Relaxed point defects in Mn2Al3Si (C2)

Each is one defect in a periodic cell, named by the atoms that it adds and removes. Nearby atoms may have rearranged, and its site needn't be the most stable one. Unless it was free, the lattice is the bulk crystal's, which may come from another functional.

One Mn vacancy (Al24Mn15Si8, net moment 2.4 μB), relaxed in r2SCAN:
47
Lattice="2.4634 -7.8585 4.2571 9.2746 0.0734 0.4244 -4.2413 0.1548 8.4397" pbc="T T T"
Al 1.253 -3.096 2.138
Al 1.254 -0.386 2.15
Mn 3.556 -1.761 2.283
Al 5.886 -3.095 2.376
Al 5.933 -0.366 2.399
Mn 8.211 -1.761 2.521
Al 2.453 -5.432 4.314
Al 0.188 -1.402 4.279
Si 4.845 -6.56 4.408
Si 2.475 -2.655 4.372
Mn 2.479 -0.065 4.417
Al 7.101 -5.316 4.529
Mn 4.765 -4.002 4.46
Al 4.795 -1.357 4.5
Si 9.364 -6.495 4.599
Mn 9.42 -3.946 4.637
Si 7.131 -2.598 4.572
Mn 7.119 -0.003 4.642
Al 1.434 -7.046 6.351
Al 1.448 -4.305 6.41
Al -0.861 -3.049 6.359
Al -0.833 -0.322 6.4
Mn 3.74 -5.679 6.533
Mn 1.461 -1.677 6.545
Al 6.077 -6.979 6.628
Al 6.082 -4.266 6.641
Al 3.768 -2.989 6.593
Al 3.828 -0.272 6.646
Mn 6.097 -1.703 6.699
Mn 8.376 -5.62 6.759
Al 0.344 -5.316 8.538
Al -1.945 -1.344 8.471
Si 2.642 -6.545 8.606
Si 0.356 -2.564 8.595
Mn 0.368 0.038 8.641
Al 4.98 -5.279 8.743
Mn 2.643 -3.963 8.656
Si 7.302 -6.492 8.849
Si 5.002 -2.543 8.797
Al 2.675 -1.316 8.759
Mn 7.305 -3.92 8.867
Al -0.712 -6.989 10.711
Al -0.684 -4.236 10.656
Al 3.96 -6.9 10.818
Mn 1.635 -5.583 10.752
Al 3.975 -4.184 10.858
Mn 6.262 -5.541 10.975

One Al vacancy (Al23Mn16Si8), relaxed in r2SCAN:
47
Lattice="2.4634 -7.8585 4.2571 9.2746 0.0734 0.4244 -4.2413 0.1548 8.4397" pbc="T T T"
Al 1.271 -3.128 2.145
Al 1.257 -0.415 2.199
Mn 3.573 -1.809 2.31
Al 5.892 -3.091 2.397
Al 5.93 -0.381 2.404
Mn 8.214 -1.722 2.521
Al 0.172 -1.438 4.311
Si 4.749 -6.609 4.39
Al 2.418 -5.288 4.425
Si 2.467 -2.652 4.388
Mn 2.481 -0.067 4.433
Al 7.076 -5.356 4.505
Mn 4.76 -4.039 4.458
Al 4.811 -1.404 4.507
Si 9.412 -6.568 4.611
Mn 9.384 -4.013 4.626
Si 7.136 -2.619 4.616
Mn 7.136 -0.022 4.634
Al 1.415 -6.882 6.398
Al -0.739 -3.171 6.4
Al -0.84 -0.364 6.415
Mn 1.466 -1.692 6.528
Al 6.058 -7.008 6.604
Mn 3.793 -5.7 6.56
Al 6.094 -4.264 6.632
Al 3.688 -3.096 6.581
Al 3.808 -0.315 6.622
Mn 8.321 -5.673 6.715
Mn 6.105 -1.675 6.738
Al 0.407 -5.21 8.365
Al -1.934 -1.351 8.523
Si 2.652 -6.526 8.608
Si 0.405 -2.551 8.612
Mn 0.37 0.021 8.645
Al 4.997 -5.287 8.748
Mn 2.666 -3.958 8.694
Al 2.704 -1.304 8.727
Si 7.317 -6.512 8.822
Si 5.005 -2.536 8.793
Mn 7.289 -3.936 8.869
Mn 4.997 0.076 8.863
Al -0.686 -6.936 10.601
Al -0.656 -4.27 10.639
Mn 1.618 -5.599 10.731
Al 3.941 -6.891 10.826
Al 3.976 -4.184 10.854
Mn 6.273 -5.554 10.987

One Si vacancy (Al24Mn16Si7, net moment 0.1 μB), relaxed in r2SCAN:
47
Lattice="2.4634 -7.8585 4.2571 9.2746 0.0734 0.4244 -4.2413 0.1548 8.4397" pbc="T T T"
Al 1.226 -3.142 2.096
Mn 3.576 -1.727 2.279
Al 5.881 -3.053 2.379
Al 1.191 -0.495 2.428
Al 5.894 -0.334 2.407
Mn 8.206 -1.701 2.493
Al 2.46 -5.344 4.305
Si 4.768 -6.604 4.404
Mn 4.811 -4.043 4.442
Al 2.303 -2.511 4.394
Al 7.102 -5.34 4.52
Al 4.792 -1.389 4.51
Mn 2.548 0.062 4.491
Si 9.425 -6.568 4.618
Mn 9.361 -3.991 4.633
Si 7.204 -2.525 4.583
Mn 7.063 0.028 4.614
Al -0.754 -0.368 6.264
Al 1.422 -6.96 6.404
Al 1.462 -4.229 6.407
Al -0.83 -2.993 6.36
Mn 3.746 -5.635 6.526
Al 6.031 -6.952 6.6
Al 6.126 -4.225 6.626
Al 3.789 -2.987 6.587
Mn 1.462 -1.626 6.647
Mn 6.127 -1.631 6.712
Al 3.822 -0.287 6.654
Mn 8.39 -5.595 6.752
Al 0.365 -5.276 8.527
Al -1.957 -1.242 8.518
Si 2.69 -6.623 8.609
Si 0.335 -2.543 8.621
Mn 0.353 0.037 8.627
Al 4.988 -5.207 8.736
Mn 2.655 -3.953 8.667
Si 7.293 -6.463 8.835
Si 5.022 -2.478 8.781
Al 2.698 -1.278 8.761
Mn 7.31 -3.861 8.851
Mn 5.016 0.105 8.912
Al -0.664 -6.923 10.63
Al -0.681 -4.183 10.647
Al 3.956 -6.852 10.848
Mn 1.619 -5.575 10.764
Al 3.94 -4.156 10.853
Mn 6.262 -5.544 10.97
